Relaxed crystal structures

InBO3 (R32), relaxed in r2SCAN:
{"group": "R32", "cell": {"a": 9.802, "c": 7.932}, "sites": [["In", "3a", 0, 0, 0], ["In", "9d", 0.5371, 0, 0], ["B", "3b", 0, 0, 0.5], ["B", "9e", 0.4621, 0, 0.5], ["O", "9e", 0.8611, 0, 0.5], ["O", "9e", 0.5998, 0, 0.5], ["O", "18f", 0.4689, 0.145, 0.5015]]}
